Relaxed crystal structures

AgSbS2 (C2/c), relaxed in r2SCAN+D4:
{"group": "C2/c", "cell": {"a": 12.765, "b": 4.502, "c": 13.215, "beta": 98.97}, "sites": [["Ag", "4e", 0, -0.0141, 0.25], ["Ag", "4b", 0, 0.5, 0], ["Sb", "8f", 0.2535, -0.0293, 0.126], ["S", "8f", 0.1102, 0.1846, 0.9162], ["S", "8f", 0.1429, 0.3522, 0.1987]]}

Sb2O2S (Pmmn), relaxed in r2SCAN+D4:
{"group": "Pmmn", "origin": 2, "cell": {"a": 11.265, "b": 4.19, "c": 4.903}, "sites": [["Sb", "4f", 0.4168, 0.25, 0.8121], ["O", "4f", 0.5436, 0.25, 0.0963], ["S", "2a", 0.25, 0.25, 0.1329]]}
